Relaxed structures: Im-3m Cr(100) on Fm-3m LiH(100)

9 cells of Cr(100) on 10 of LiH(100), with [001] along [01-2]; the film is strained by +0.8% and +0.8% in the plane and −0.9% along its normal. The learned potential PET-MAD placed the film on the substrate, for up to three pairs of terminations. DFT then relaxed up to 6 Å on each side of the interface, with the rest of the substrate held and the rest of the film rigid, and the same atoms of each slab alone.

The interface (Cr72H90Li90), relaxed in r2SCAN+rVV10:
252
Lattice="2.822 8.4661 0 -8.4661 2.822 0 0 0 43.2" pbc="T T F"
H -4.233 1.412 7.576
H -1.411 1.412 7.576
Li -5.645 2.821 7.639
Li -2.823 2.821 7.639
Li -0.001 2.821 7.639
H -7.055 4.234 7.576
H -4.233 4.234 7.576
H -1.411 4.234 7.576
H 1.411 4.234 7.576
Li -5.645 5.643 7.639
Li -2.823 5.643 7.639
Li -0.001 5.643 7.639
H -4.233 7.056 7.576
H -1.411 7.056 7.576
H 1.412 7.056 7.576
Li -5.645 8.465 7.639
Li -2.823 8.465 7.639
Li -0.001 8.465 7.639
Li 2.821 8.465 7.639
H -4.233 9.878 7.576
H 0.001 0.001 9.562
Li -4.235 1.412 9.559
Li -1.413 1.412 9.559
H -5.643 2.823 9.562
H -2.821 2.823 9.562
H 0.001 2.823 9.562
Li -7.057 4.234 9.559
Li -4.235 4.234 9.559
Li -1.413 4.234 9.559
Li 1.409 4.234 9.559
H -5.643 5.645 9.562
H -2.821 5.645 9.562
H 0.001 5.645 9.562
Li -4.235 7.056 9.559
Li -1.413 7.056 9.559
Li 1.409 7.056 9.559
H -5.643 8.467 9.562
H -2.821 8.467 9.562
H 0.001 8.467 9.562
Li -4.235 9.878 9.559
Li 0 0 11.541
H -4.233 1.411 11.541
H -1.411 1.411 11.541
Li -5.644 2.822 11.541
Li -2.822 2.822 11.541
Li 0 2.822 11.541
H -7.055 4.233 11.541
H -4.233 4.233 11.541
H -1.411 4.233 11.541
H 1.411 4.233 11.541
Li -5.644 5.644 11.541
Li -2.822 5.644 11.541
Li 0 5.644 11.541
H -4.233 7.055 11.541
H -1.411 7.055 11.541
H 1.411 7.055 11.541
Li -5.644 8.466 11.541
Li -2.822 8.466 11.541
Li 0 8.466 11.541
H -4.233 9.877 11.541
H 0 0 13.536
Li -4.233 1.411 13.536
Li -1.411 1.411 13.536
H -5.644 2.822 13.536
H -2.822 2.822 13.536
H 0 2.822 13.536
Li -7.055 4.233 13.536
Li -4.233 4.233 13.536
Li -1.411 4.233 13.536
Li 1.411 4.233 13.536
H -5.644 5.644 13.536
H -2.822 5.644 13.536
H 0 5.644 13.536
Li -4.233 7.055 13.536
Li -1.411 7.055 13.536
Li 1.411 7.055 13.536
H -5.644 8.466 13.536
H -2.822 8.466 13.536
H 0 8.466 13.536
Li -4.233 9.877 13.536
Li 0 0 15.532
H -4.233 1.411 15.532
H -1.411 1.411 15.532
Li -5.644 2.822 15.532
Li -2.822 2.822 15.532
Li 0 2.822 15.532
H -7.055 4.233 15.532
H -4.233 4.233 15.532
H -1.411 4.233 15.532
H 1.411 4.233 15.532
Li -5.644 5.644 15.532
Li -2.822 5.644 15.532
Li 0 5.644 15.532
H -4.233 7.055 15.532
H -1.411 7.055 15.532
H 1.411 7.055 15.532
Li -5.644 8.466 15.532
Li -2.822 8.466 15.532
Li 0 8.466 15.532
H -4.233 9.877 15.532
H 0 0 17.527
Li -4.233 1.411 17.527
Li -1.411 1.411 17.527
H -5.644 2.822 17.527
H -2.822 2.822 17.527
H 0 2.822 17.527
Li -7.055 4.233 17.527
Li -4.233 4.233 17.527
Li -1.411 4.233 17.527
Li 1.411 4.233 17.527
H -5.644 5.644 17.527
H -2.822 5.644 17.527
H 0 5.644 17.527
Li -4.233 7.055 17.527
Li -1.411 7.055 17.527
Li 1.411 7.055 17.527
H -5.644 8.466 17.527
H -2.822 8.466 17.527
H 0 8.466 17.527
Li -4.233 9.877 17.527
H -1.386 1.364 19.506
Li -8.41 2.823 19.522
Li -5.597 2.834 19.521
Li -2.818 2.764 19.521
Li 0.003 2.816 19.484
H -4.23 4.231 19.543
H -1.455 4.205 19.507
H -7.007 4.257 19.502
H 1.384 4.277 19.504
Li -2.868 5.631 19.521
Li -0.054 5.641 19.518
Li -5.644 5.697 19.52
H -1.45 7.04 19.537
H -4.244 7.094 19.535
H 1.409 7.052 19.543
Li 0.012 8.419 19.522
Li -5.657 8.512 19.52
Li -2.823 8.466 19.524
H -1.397 9.838 19.538
H -4.193 9.888 19.534
H 0.002 2.818 21.391
Li -1.552 4.105 21.448
Li -1.286 1.243 21.466
H -2.778 2.641 21.496
H -8.281 2.854 21.476
Li -6.887 4.352 21.461
Li 1.286 4.377 21.452
H -0.184 5.601 21.486
H -5.677 5.828 21.473
Li -1.525 6.944 21.524
Li -4.347 7.168 21.521
Li -1.303 9.766 21.526
Li -4.123 9.987 21.522
H -5.509 2.842 21.593
Li -4.222 4.229 21.579
H -2.945 5.616 21.601
Li 1.403 7.046 21.576
H 0.017 8.331 21.596
H -2.826 8.465 21.616
H -5.673 8.593 21.597
Li 0.01 2.788 23.133
H -0.9 1.033 23.543
H -6.688 4.751 23.534
H 0.844 4.543 23.6
Li -2.332 2.009 23.696
Li -5.023 2.679 23.662
Li -7.664 3.322 23.702
H -1.706 3.655 23.651
Li -0.819 5.146 23.698
Li -3.466 5.806 23.672
Li -6.154 6.457 23.705
H -1.756 6.785 23.677
H -4.521 7.397 23.676
Li -0.157 7.842 23.663
Li -2.83 8.473 23.689
Li -5.499 9.104 23.665
H -1.149 9.547 23.675
H -3.907 10.157 23.674
H -4.204 4.222 23.997
H 1.389 7.029 24.001
Cr -2.842 3.842 25.39
Cr -5.653 4.637 25.389
Cr 1.004 5.667 25.391
Cr 1.797 8.474 25.389
Cr -0.028 2.862 25.594
Cr -1.844 6.651 25.559
Cr -4.659 7.487 25.56
Cr -1.009 9.464 25.559
Cr -3.823 10.299 25.559
Cr -1.918 1.911 26.894
Cr -4.733 2.838 26.901
Cr -7.558 3.757 26.887
Cr -0.94 4.744 26.901
Cr -3.761 5.649 26.9
Cr -6.575 6.581 26.894
Cr -0.007 7.553 26.902
Cr -2.834 8.476 26.932
Cr -5.662 9.403 26.901
Cr -0.013 2.835 28.425
Cr -2.831 3.779 28.391
Cr -5.662 4.71 28.389
Cr 0.933 5.652 28.391
Cr -1.887 6.597 28.42
Cr -4.716 7.529 28.42
Cr 1.864 8.483 28.389
Cr -0.954 9.427 28.42
Cr -3.784 10.36 28.419
Cr -1.894 1.896 29.874
Cr -4.717 2.837 29.875
Cr -7.542 3.775 29.873
Cr -0.951 4.715 29.876
Cr -3.775 5.652 29.875
Cr -6.598 6.593 29.875
Cr -0.009 7.538 29.875
Cr -2.835 8.478 29.882
Cr -5.66 9.418 29.875
Cr -0.013 2.834 31.359
Cr -2.835 3.774 31.359
Cr -5.657 4.715 31.359
Cr 0.928 5.656 31.359
Cr -1.894 6.596 31.359
Cr -4.716 7.537 31.359
Cr 1.868 8.478 31.359
Cr -0.954 9.418 31.359
Cr -3.776 10.359 31.359
Cr -1.894 1.893 32.821
Cr -4.716 2.834 32.821
Cr -7.538 3.774 32.821
Cr -0.954 4.715 32.821
Cr -3.776 5.656 32.821
Cr -6.598 6.596 32.821
Cr -0.013 7.537 32.821
Cr -2.835 8.478 32.821
Cr -5.657 9.418 32.821
Cr -0.013 2.834 34.283
Cr -2.835 3.774 34.283
Cr -5.657 4.715 34.283
Cr 0.928 5.656 34.283
Cr -1.894 6.596 34.283
Cr -4.716 7.537 34.283
Cr 1.868 8.478 34.283
Cr -0.954 9.418 34.283
Cr -3.776 10.359 34.283
Cr -1.894 1.893 35.745
Cr -4.716 2.834 35.745
Cr -7.538 3.774 35.745
Cr -0.954 4.715 35.745
Cr -3.776 5.656 35.745
Cr -6.598 6.596 35.745
Cr -0.013 7.537 35.745
Cr -2.835 8.478 35.745
Cr -5.657 9.418 35.745

The strained slab of Im-3m Cr(100) alone (Cr72), relaxed in r2SCAN+rVV10:
72
Lattice="2.822 8.4661 0 -8.4661 2.822 0 0 0 24" pbc="T T F"
Cr -0.006 2.821 6.84
Cr -2.828 3.761 6.84
Cr -5.65 4.702 6.84
Cr 0.935 5.643 6.84
Cr -1.887 6.583 6.84
Cr -4.709 7.524 6.84
Cr 1.876 8.465 6.84
Cr -0.946 9.405 6.84
Cr -3.769 10.346 6.84
Cr -1.887 1.88 8.287
Cr -4.709 2.821 8.287
Cr -7.531 3.761 8.287
Cr -0.946 4.702 8.287
Cr -3.769 5.643 8.287
Cr -6.59 6.583 8.287
Cr -0.006 7.524 8.287
Cr -2.828 8.465 8.287
Cr -5.65 9.405 8.287
Cr -0.006 2.821 9.781
Cr -2.828 3.761 9.781
Cr -5.65 4.702 9.781
Cr 0.935 5.643 9.781
Cr -1.887 6.583 9.781
Cr -4.709 7.524 9.781
Cr 1.876 8.465 9.781
Cr -0.946 9.405 9.781
Cr -3.769 10.346 9.781
Cr -1.887 1.88 11.254
Cr -4.709 2.821 11.254
Cr -7.531 3.761 11.254
Cr -0.946 4.702 11.254
Cr -3.769 5.643 11.254
Cr -6.591 6.583 11.254
Cr -0.006 7.524 11.254
Cr -2.828 8.465 11.254
Cr -5.65 9.405 11.254
Cr -0.006 2.821 12.731
Cr -2.828 3.761 12.731
Cr -5.65 4.702 12.731
Cr 0.935 5.643 12.731
Cr -1.887 6.583 12.731
Cr -4.709 7.524 12.731
Cr 1.876 8.465 12.731
Cr -0.946 9.405 12.731
Cr -3.769 10.346 12.731
Cr -1.887 1.88 14.193
Cr -4.709 2.821 14.193
Cr -7.531 3.761 14.193
Cr -0.946 4.702 14.193
Cr -3.769 5.643 14.193
Cr -6.591 6.583 14.193
Cr -0.006 7.524 14.193
Cr -2.828 8.465 14.193
Cr -5.65 9.405 14.193
Cr -0.006 2.821 15.656
Cr -2.828 3.761 15.656
Cr -5.65 4.702 15.656
Cr 0.935 5.643 15.656
Cr -1.887 6.583 15.656
Cr -4.709 7.524 15.656
Cr 1.876 8.465 15.656
Cr -0.946 9.405 15.656
Cr -3.769 10.346 15.656
Cr -1.887 1.88 17.118
Cr -4.709 2.821 17.118
Cr -7.531 3.761 17.118
Cr -0.946 4.702 17.118
Cr -3.769 5.643 17.118
Cr -6.591 6.583 17.118
Cr -0.006 7.524 17.118
Cr -2.828 8.465 17.118
Cr -5.65 9.405 17.118
